Relaxed surfaces of Cd2BeO3 (Cmc21)

Miller indices refer to the conventional cell with roughly a = 10.2 Å, b = 5.9 Å, c = 5.1 Å. A slab's termination, or an adsorbate's site, needn't be the most stable one. Unless it was free, the lattice is the bulk crystal's, which may come from another functional.

A (310) slab (16 Be, 32 Cd and 48 O atoms), relaxed in r2SCAN:
96
Lattice="10.0245 0 0 0 9.9444 0 0 0 24.7301" pbc="T T F"
O 3.377 3.038 7.062
Cd 3.316 5.129 7.304
O 3.303 7.321 7.292
Cd 3.351 9.481 7.471
Cd 9.799 0.187 7.749
O 7.239 3.353 7.747
Cd 9.711 4.543 7.81
O 9.784 2.396 7.874
O 9.658 8.032 7.864
Cd 5.243 2.571 8.026
Be 6.884 4.806 7.989
O 7.036 8.324 7.974
Be 6.703 9.787 8.048
O 5.221 0.335 8.074
O 8.045 5.817 8.224
O 5.401 5.149 8.322
Cd 5.245 7.327 8.408
O 7.766 0.836 8.542
Cd 1.92 2.467 8.524
Be 8.288 7.458 8.456
Be 8.229 2.392 8.561
Cd 1.493 7.377 8.636
O 1.803 0.23 8.754
O 1.539 5.153 8.767
O 8.34 2.943 10.132
O 8.324 7.539 10.236
Cd 4.87 0.141 10.325
O 4.764 2.567 10.409
Cd 4.816 4.796 10.439
Be 1.758 4.856 10.422
Be 1.78 9.85 10.436
Cd 8.331 9.779 10.414
Cd 8.266 5.164 10.464
O 4.691 7.852 10.496
O 2.126 3.268 10.582
O 2.034 8.244 10.643
O 2.978 5.775 11.03
O 0.304 0.323 11.09
O 2.939 0.777 11.167
Cd 0.157 2.579 11.239
Be 3.297 7.389 11.236
Be 3.301 2.375 11.263
O 0.327 5.155 11.256
Cd 0.192 7.401 11.389
Cd 6.702 2.438 11.494
Cd 6.549 7.549 11.619
O 6.621 0.178 11.763
O 6.496 5.287 11.781
O 3.471 2.808 12.865
O 3.475 7.631 12.922
Cd 3.33 5.058 13.124
Cd 3.51 9.896 13.09
Cd 9.875 0.085 13.257
Be 6.734 4.864 13.376
O 9.764 2.679 13.494
O 7.13 3.267 13.458
Cd 9.86 4.932 13.451
O 9.674 7.782 13.478
Be 6.741 9.877 13.456
O 7.02 8.258 13.68
O 7.937 5.762 14.023
O 7.98 0.777 14.076
O 5.331 0.393 14.173
Cd 1.786 2.343 14.177
Be 8.262 2.377 14.217
Be 8.272 7.354 14.247
Cd 5.184 2.64 14.277
O 5.289 5.059 14.257
Cd 5.202 7.274 14.303
Cd 1.703 7.652 14.269
O 1.731 0.097 14.45
O 1.669 5.417 14.509
O 8.26 2.775 15.865
O 8.476 7.58 15.933
Cd 8.557 9.801 16.029
O 2.277 3.319 16.089
Be 1.803 4.874 16.078
Cd 8.108 4.998 16.127
Be 1.741 0.011 16.235
Cd 4.789 9.848 16.285
O 4.619 7.67 16.392
O 4.828 2.796 16.545
O 1.971 8.306 16.48
Be 3.336 2.327 16.599
Cd 4.786 5.029 16.628
O 2.986 0.872 16.732
Be 3.142 7.3 16.698
O 0.361 0.566 16.815
O 0.257 4.877 16.78
Cd 0.247 2.665 16.879
O 2.799 5.836 16.886
Cd 0.32 7.015 16.912
Cd 6.728 2.024 17.123
Cd 6.695 7.62 17.401
O 6.741 9.812 17.374
O 6.641 5.523 17.598

A (100) slab (6 Be, 12 Cd and 18 O atoms), relaxed in r2SCAN with the first 12 atoms held:
36
Lattice="4.9722 0 0 0 5.7796 0 0 0 28.1029" pbc="T T F"
O 4.189 0.504 12.223
Be 2.581 0.876 12.223
Be 0.095 4.903 12.223
O 1.703 5.275 12.223
O 2.254 1.771 13.6
O 4.74 4.009 13.6
Cd 4.965 1.815 13.788
Cd 2.479 3.965 13.788
Cd 2.479 1.075 15.692
Cd 4.965 4.704 15.692
O 4.74 1.119 15.88
O 2.254 4.661 15.88
O 1.616 2.43 7.322
O 4.102 3.35 7.322
Be 0.134 2.242 7.575
Be 2.621 3.537 7.575
O 4.721 1.11 8.606
O 2.235 4.67 8.606
Cd 2.491 1.038 8.685
Cd 0.005 4.742 8.685
Cd 0.01 1.831 10.694
Cd 2.497 3.949 10.694
O 2.264 1.756 10.829
O 4.75 4.024 10.829
O 1.698 2.394 17.244
O 4.184 3.386 17.244
Be 0.098 2.016 17.253
Be 2.584 3.764 17.253
O 4.753 1.113 18.644
O 2.266 4.666 18.644
Cd 2.491 1.081 18.806
Cd 0.005 4.698 18.806
Cd 0.039 1.876 20.707
Cd 2.525 3.903 20.707
O 2.285 1.755 20.88
O 4.772 4.025 20.88

A (110) slab (6 Be, 12 Cd and 18 O atoms), relaxed in r2SCAN with the first 12 atoms held:
36
Lattice="4.9722 0 0 0 5.8037 0 0 0 28.0457" pbc="T T F"
O 2.254 4.053 12.202
Cd 4.965 3.912 12.334
Cd 2.479 1.892 12.641
O 4.74 1.751 12.772
O 4.74 5.167 14.143
Be 0.095 1.003 14.234
Cd 2.479 4.982 14.199
O 1.703 1.188 14.556
O 4.189 1.69 15.431
Be 2.581 1.875 15.753
O 2.254 3.514 15.844
Cd 4.965 3.699 15.788
O 2.299 1.134 7.205
Cd 0.07 1.016 7.388
O 4.767 4.688 7.735
Cd 2.593 4.876 7.73
O 4.736 2.308 9.123
Cd 2.486 2.094 9.173
Be 0.101 3.957 9.187
O 1.708 4.1 9.547
O 4.193 4.624 10.417
O 2.25 0.632 10.838
Cd 4.965 0.832 10.774
Be 2.585 4.8 10.752
O 2.26 1.178 17.249
Cd 4.965 1.026 17.377
Cd 2.468 4.81 17.585
O 4.734 4.646 17.762
O 4.764 2.269 19.206
Cd 2.515 2.15 19.289
Be 0.069 3.917 19.275
O 1.681 4.151 19.557
O 4.132 4.64 20.386
Be 2.661 5.039 20.386
Cd 0.103 0.69 20.743
O 2.254 0.652 20.854

A (010) slab (16 Be, 32 Cd and 48 O atoms), relaxed in r2SCAN:
96
Lattice="9.9444 0 0 0 10.0663 0 0 0 24.9305" pbc="T T F"
O 4.185 0.055 7.282
O 9.157 9.994 7.282
O 4.391 3.819 7.769
O 9.363 6.229 7.769
Be 7.789 0 7.922
Cd 2.304 3.481 7.868
O 0.084 3.559 7.907
O 5.056 6.49 7.907
Cd 7.276 6.568 7.868
Be 2.817 10.048 7.922
Cd 7.906 3.424 7.953
Cd 2.933 6.625 7.953
Cd 4.976 1.814 8.212
Cd 0.004 8.234 8.212
O 7.178 1.398 8.346
O 2.205 8.65 8.346
O 2.263 1.315 8.528
Cd 0.093 1.38 8.517
Cd 5.066 8.668 8.517
O 7.235 8.734 8.528
Be 5.046 4.977 8.679
Be 0.074 5.072 8.679
O 6.64 4.737 9.055
O 1.668 5.311 9.055
O 9.125 4.903 10.075
O 4.153 5.145 10.075
Be 7.521 4.945 10.457
Be 2.549 5.103 10.457
O 4.86 1.462 10.597
Cd 7.285 1.598 10.618
Cd 2.313 8.45 10.618
O 9.833 8.586 10.597
O 9.519 1.26 10.679
Cd 2.642 1.519 10.701
Cd 7.615 8.529 10.701
O 4.547 8.788 10.679
O 2.25 3.642 11.229
O 7.222 6.406 11.229
Cd 0.009 3.313 11.291
Cd 4.981 6.736 11.291
Cd 4.913 3.566 11.388
O 7.161 3.659 11.417
O 2.189 6.389 11.417
Cd 9.885 6.482 11.388
Be 5.029 0.046 11.536
Be 0.057 10.002 11.536
O 1.654 0.028 11.932
O 6.627 10.02 11.932
O 4.141 0.181 12.918
O 9.113 9.867 12.918
Be 2.538 0.041 13.318
Be 7.51 10.007 13.318
Cd 2.384 3.381 13.478
O 9.771 3.574 13.475
O 4.798 6.474 13.475
Cd 7.356 6.667 13.478
Cd 7.522 3.515 13.568
O 4.615 3.724 13.604
O 9.587 6.324 13.604
Cd 2.55 6.533 13.568
O 2.069 1.338 14.208
O 7.348 1.381 14.229
Cd 9.777 1.465 14.226
Cd 5.134 1.656 14.159
Cd 0.162 8.393 14.159
Cd 4.805 8.584 14.226
O 2.376 8.667 14.229
O 7.041 8.71 14.208
Be 0.065 4.933 14.406
Be 5.037 5.116 14.406
O 1.662 4.978 14.795
O 6.635 5.071 14.795
O 9.123 4.698 15.804
O 4.15 5.35 15.804
Be 7.528 4.952 16.193
Be 2.556 5.096 16.193
O 4.793 1.349 16.333
Cd 2.622 1.394 16.342
Cd 7.594 8.654 16.342
O 9.765 8.7 16.333
O 9.632 1.361 16.5
O 4.66 8.687 16.5
Cd 7.448 1.796 16.667
Cd 2.475 8.252 16.667
Cd 0.458 3.367 16.868
Cd 5.43 6.682 16.868
Be 0.34 10.058 16.928
Be 5.313 10.057 16.928
Cd 4.787 3.526 17.015
O 2.573 3.584 16.952
O 7.545 6.464 16.952
Cd 9.759 6.522 17.015
O 6.88 3.798 17.116
O 1.907 6.251 17.116
O 6.678 0.017 17.576
O 1.705 10.031 17.576

A (100) slab (24 Be, 48 Cd and 72 O atoms), relaxed in r2SCAN with the first 48 atoms held:
144
Lattice="9.9444 0 0 4.9722 11.5591 0 0 0 28.1029" pbc="T T F"
O 3.269 0.504 12.223
O 8.241 0.504 12.223
Be 4.877 0.876 12.223
Be 9.849 0.876 12.223
Be 2.391 4.903 12.223
Be 7.363 4.903 12.223
O 5.755 5.275 12.223
O 10.728 5.275 12.223
O 3.269 6.284 12.223
O 8.241 6.284 12.223
Be 4.877 6.656 12.223
Be 9.849 6.656 12.223
Be 7.363 10.683 12.223
Be 12.336 10.683 12.223
O 5.755 11.055 12.223
O 10.728 11.055 12.223
O 5.204 1.771 13.6
O 10.176 1.771 13.6
O 2.718 4.009 13.6
O 7.69 4.009 13.6
O 5.204 7.55 13.6
O 10.176 7.55 13.6
O 7.69 9.788 13.6
O 12.662 9.788 13.6
Cd 2.493 1.815 13.788
Cd 7.465 1.815 13.788
Cd 4.979 3.965 13.788
Cd 9.951 3.965 13.788
Cd 7.465 7.594 13.788
Cd 12.437 7.594 13.788
Cd 4.979 9.744 13.788
Cd 9.951 9.744 13.788
Cd 4.979 1.075 15.692
Cd 9.951 1.075 15.692
Cd 2.493 4.704 15.692
Cd 7.465 4.704 15.692
Cd 4.979 6.855 15.692
Cd 9.951 6.855 15.692
Cd 7.465 10.484 15.692
Cd 12.437 10.484 15.692
O 2.718 1.119 15.88
O 7.69 1.119 15.88
O 5.204 4.661 15.88
O 10.176 4.661 15.88
O 7.69 6.899 15.88
O 12.662 6.899 15.88
O 5.204 10.44 15.88
O 10.176 10.44 15.88
O 5.843 2.43 7.32
O 10.814 2.43 7.321
O 3.356 3.35 7.32
O 8.328 3.351 7.322
O 5.842 8.209 7.322
O 10.814 8.209 7.321
O 8.328 9.13 7.32
O 13.301 9.13 7.321
Be 2.352 2.243 7.574
Be 7.324 2.243 7.574
Be 4.838 3.537 7.574
Be 9.81 3.538 7.575
Be 7.324 8.022 7.574
Be 12.296 8.023 7.574
Be 4.838 9.317 7.574
Be 9.81 9.317 7.573
O 2.737 1.111 8.605
O 7.71 1.111 8.605
O 5.223 4.668 8.607
O 10.197 4.669 8.607
O 7.711 6.891 8.606
O 12.682 6.891 8.606
O 5.224 10.448 8.606
O 10.195 10.449 8.605
Cd 4.967 1.037 8.682
Cd 9.94 1.036 8.684
Cd 2.482 4.743 8.684
Cd 7.453 4.744 8.685
Cd 4.967 6.816 8.684
Cd 9.94 6.816 8.684
Cd 7.454 10.523 8.684
Cd 12.425 10.523 8.683
Cd 2.477 1.831 10.693
Cd 7.448 1.83 10.694
Cd 4.963 3.948 10.695
Cd 9.935 3.948 10.694
Cd 7.449 7.611 10.694
Cd 12.421 7.611 10.694
Cd 4.962 9.728 10.694
Cd 9.935 9.729 10.693
O 5.194 1.754 10.826
O 10.167 1.755 10.828
O 2.708 4.024 10.828
O 7.68 4.024 10.828
O 5.194 7.535 10.828
O 10.167 7.535 10.828
O 7.681 9.804 10.828
O 12.652 9.804 10.827
O 3.267 3.356 17.219
Be 4.875 3.736 17.247
O 5.763 8.208 17.236
O 10.735 8.216 17.236
Be 2.401 1.991 17.259
Be 7.322 1.972 17.265
O 10.737 2.328 17.304
O 5.736 2.361 17.254
O 8.248 3.342 17.256
Be 9.864 3.734 17.273
Be 7.368 7.805 17.263
Be 12.347 7.84 17.256
O 8.248 9.195 17.27
O 13.209 9.23 17.285
Be 4.872 9.59 17.27
Be 9.838 9.563 17.256
O 10.223 4.646 18.576
O 5.163 4.661 18.578
Cd 9.921 6.782 18.642
O 7.687 6.871 18.579
O 12.665 6.934 18.581
O 7.555 1.079 18.706
Cd 7.402 4.666 18.733
Cd 2.515 4.784 18.66
Cd 4.962 6.851 18.69
O 5.243 10.473 18.669
O 2.816 1.144 18.754
Cd 9.766 1.068 18.846
O 10.107 10.424 18.82
Cd 7.461 10.504 18.858
Cd 12.442 10.398 19.033
Cd 5.122 1.202 19.078
Cd 2.082 2.338 20.372
Cd 9.613 9.078 20.45
O 9.835 2.292 20.748
Cd 5.188 9.274 20.672
Cd 7.663 2.433 20.768
Cd 4.845 4.439 20.849
Cd 12.57 7.263 20.82
O 7.372 9.148 20.772
O 5.547 2.404 20.877
O 2.461 4.395 20.883
Cd 10.063 4.652 20.866
O 7.849 4.8 20.924
O 4.957 6.713 20.919
Cd 7.294 6.917 20.85
O 10.328 7.097 20.857
O 13.051 9.395 20.861
